Relaxed crystal structures

AuUTe (Pnma), relaxed in r2SCAN:
{"group": "Pnma", "cell": {"a": 7.928, "b": 4.543, "c": 9.149}, "sites": [["U", "4c", 0.2292, 0.25, 0.3449], ["Te", "4c", 0.065, 0.25, 0.667], ["Au", "4c", 0.1045, 0.25, 0.0278]]}
